Relaxed surfaces of TiAuIn (F-43m)

Miller indices refer to the conventional cell with roughly a = 6.3 Å. A slab's termination, or an adsorbate's site, needn't be the most stable one. Unless it was free, the lattice is the bulk crystal's, which may come from another functional.

A (111) slab (4 Au, 4 In and 4 Ti atoms), relaxed in r2SCAN with the first 6 atoms held:
12
Lattice="4.4474 0 0 -2.2237 3.8516 0 0 0 27.4096" pbc="T T F"
In 2.224 1.284 10.981
Au 0 0 11.889
Ti 0 2.568 12.797
In 0 0 14.613
Au 0 2.568 15.52
Ti 2.224 1.284 16.428
In 0 2.568 7.523
Au 2.224 1.284 8.282
Ti 0 0 9.09
In 0 2.568 18.234
Au 2.224 1.284 19.272
Ti 0 0 19.79

A (210) slab (20 Au, 20 In and 20 Ti atoms), relaxed in r2SCAN:
60
Lattice="6.2896 0 0 0 14.064 0 0 0 28.764" pbc="T T F"
In 0.903 7.602 7.972
Au 1.515 4.956 8.14
In 6.233 2.798 8.316
Au 4.46 12.075 8.258
In 2.989 9.73 8.506
Ti 3.198 2.872 8.79
Ti 6.098 10.05 8.941
Ti 4.739 0.691 9.269
Au 1.7 0.806 9.411
Au 4.827 7.867 9.521
Ti 0.007 5.624 10.125
In 3.261 5.713 10.089
In 0.148 12.715 10.167
Ti 3.078 12.704 10.297
Au 4.797 3.494 10.778
Au 1.607 10.526 10.866
Ti 0.069 1.428 11.518
Ti 3.194 8.457 11.539
In 3.183 1.459 11.641
In 0.083 8.436 11.649
Au 1.647 6.311 12.247
Au 4.77 13.394 12.27
In 0.056 4.21 12.933
Ti 3.2 4.237 12.957
Ti 0.02 11.27 12.984
In 3.187 11.257 12.981
Au 1.63 2.136 13.724
Au 4.743 9.147 13.691
In 0.052 0.019 14.388
Ti 3.185 0.005 14.403
Ti 0.04 7.027 14.361
In 3.197 7.013 14.376
Au 4.774 4.896 15.04
Au 1.598 11.949 15.073
Ti 0.055 2.795 15.807
In 3.201 2.822 15.831
In 0.042 9.838 15.783
Ti 3.165 9.826 15.78
Au 4.792 0.721 16.517
Au 1.625 7.702 16.494
In 0.038 5.573 17.123
In 3.228 12.66 17.115
Ti 3.214 5.604 17.246
Ti 0.049 12.639 17.225
Au 4.752 10.57 17.898
Au 1.652 3.538 17.986
Ti 6.223 8.392 18.467
Ti 3.152 1.408 18.639
In 3.293 8.381 18.597
In 0.116 1.319 18.675
Au 1.682 13.229 19.243
Au 4.845 6.226 19.353
Ti 1.595 6.341 19.495
Ti 2.953 11.046 19.823
Ti 0.053 4.16 19.974
In 6.134 11.366 20.258
In 3.088 4.234 20.448
Au 1.315 9.021 20.506
Au 4.66 2.076 20.624
In 4.048 13.494 20.792

A (331) slab (20 Au, 20 In and 20 Ti atoms), relaxed in r2SCAN with the first 26 atoms held:
60
Lattice="8.8948 0 0 2.2237 9.6929 0 0 0 29.1293" pbc="T T F"
Ti 4.447 1.02 11.679
Ti 8.895 1.02 11.679
In 2.224 7.652 12.4
In 6.671 7.652 12.4
Au 4.447 6.122 12.761
Au 8.895 6.122 12.761
Ti 2.224 4.591 13.122
Ti 6.671 4.591 13.122
In 2.224 1.53 13.843
In 6.671 1.53 13.843
Au 0 0 14.204
Au 4.447 0 14.204
Ti 4.447 8.162 14.565
Ti 8.895 8.162 14.565
In 4.447 5.102 15.286
In 8.895 5.102 15.286
Au 2.224 3.571 15.647
Au 6.671 3.571 15.647
Ti 4.447 2.041 16.008
Ti 8.895 2.041 16.008
In 2.224 8.673 16.729
In 6.671 8.673 16.729
Au 4.447 7.142 17.09
Au 8.895 7.142 17.09
Ti 2.224 5.612 17.451
Ti 6.671 5.612 17.451
In 6.736 6.44 8.299
In 2.165 6.47 8.289
Au 8.904 4.793 8.477
Au 4.444 5.037 8.537
Ti 2.306 3.503 8.833
Ti 6.592 3.501 8.831
Ti 8.898 1.974 9.084
In 2.352 0.509 9.209
In 6.546 0.509 9.195
Au 2.217 8.767 9.84
Au 6.679 8.662 9.897
Ti 4.42 7.23 10.152
Ti 8.922 7.21 10.151
In 4.449 4.046 11.031
In 8.893 4.091 11.074
Au 2.209 2.491 11.294
Au 6.685 2.489 11.292
In 6.717 2.454 18.112
In 2.182 2.543 18.158
Au 4.43 1.063 18.51
Au 8.915 0.919 18.623
Ti 4.536 9.209 18.873
Ti 8.801 9.212 18.869
Ti 2.222 7.677 19.623
In 4.609 6.16 19.8
In 8.722 6.161 19.789
Au 6.66 4.438 19.891
Au 2.223 4.694 19.903
Ti 8.937 3.142 20.137
Ti 4.395 3.119 20.164
In 4.452 0.401 21.305
Au 4.338 8.542 21.323
Au 8.989 8.531 21.315
In 8.872 0.657 21.51

A (311) slab (8 Au, 8 In and 8 Ti atoms), relaxed in r2SCAN with the first 10 atoms held:
24
Lattice="4.4474 0 0 -2.2237 7.3752 0 0 0 29.397" pbc="T T F"
In 2.224 6.034 11.617
Ti 2.224 0.67 12.565
Au 0 5.364 13.039
In 0 2.682 13.513
Ti 2.224 4.693 14.461
Au 2.224 2.011 14.936
In 0 6.705 15.41
Ti 0 1.341 16.358
Au 2.224 6.034 16.832
In 2.224 3.352 17.306
Au 2.224 0.598 7.39
In 0 5.332 7.855
Ti 0 0.002 8.761
Au 2.224 4.739 9.273
In 2.224 2.063 9.679
Ti 0 3.991 10.643
Au 0 1.337 11.146
Ti 0 5.341 18.168
Au 0 2.706 18.76
In 0 0.02 19.31
Ti 2.223 4.563 20.103
Ti 2.224 1.902 20.223
Au 0 6.292 20.566
In 0 3.498 21.523

A (100) slab (10 Au, 10 In and 10 Ti atoms), relaxed in r2SCAN:
30
Lattice="6.2896 0 0 0 6.2896 0 0 0 30.424" pbc="T T F"
Au 1.572 4.717 7.653
In 3.343 0.198 8.757
In 6.092 2.947 8.757
Ti 6.26 0.03 9.018
Ti 3.174 3.115 9.018
Au 1.572 1.572 10.503
Au 4.717 4.717 10.503
In 0 0 12.079
Ti 0.001 3.145 12.062
In 3.145 3.145 12.079
Ti 3.144 6.289 12.062
Au 4.717 1.572 13.636
Au 1.572 4.717 13.638
Ti 0 0 15.212
In 3.146 0 15.212
Ti 3.145 3.145 15.212
In 6.288 3.145 15.212
Au 1.572 1.572 16.786
Au 4.717 4.717 16.788
In 0 0 18.345
In 3.145 3.145 18.345
Ti 3.144 0.001 18.362
Ti 0.001 3.144 18.362
Au 4.717 1.572 19.921
Au 1.572 4.717 19.921
Ti 3.174 3.174 21.406
Ti 6.26 6.26 21.406
In 6.092 3.342 21.667
In 3.343 6.092 21.667
Au 1.572 1.572 22.771

A (110) slab (14 Au, 14 In and 14 Ti atoms), relaxed in r2SCAN with the first 24 atoms held:
42
Lattice="6.2896 0 0 0 8.8948 0 0 0 30.266" pbc="T T F"
Ti 0 0 11.797
In 3.145 0 11.797
Au 1.572 2.224 11.797
Ti 0 4.447 11.797
In 3.145 4.447 11.797
Au 1.572 6.671 11.797
Au 4.717 0 14.021
In 0 2.224 14.021
Ti 3.145 2.224 14.021
Au 4.717 4.447 14.021
In 0 6.671 14.021
Ti 3.145 6.671 14.021
Ti 0 0 16.245
In 3.145 0 16.245
Au 1.572 2.224 16.245
Ti 0 4.447 16.245
In 3.145 4.447 16.245
Au 1.572 6.671 16.245
Au 4.717 0 18.469
In 0 2.224 18.469
Ti 3.145 2.224 18.469
Au 4.717 4.447 18.469
In 0 6.671 18.469
Ti 3.145 6.671 18.469
In 3.267 0.772 7.142
Au 1.931 7.205 7.422
In 0.107 2.362 9.315
In 6.284 6.53 9.434
Ti 1.539 8.884 9.364
Au 4.781 0.023 9.57
Au 4.683 4.408 9.606
Ti 3.255 6.647 9.63
Ti 3.235 2.213 9.665
Ti 0.11 4.423 20.635
Ti 0.09 8.885 20.603
Au 1.538 2.184 20.66
Au 1.636 6.695 20.696
In 3.139 4.306 20.832
Ti 4.684 6.661 20.902
In 3.252 0.139 20.951
Au 5.076 4.981 22.843
In 0.123 7.44 23.124
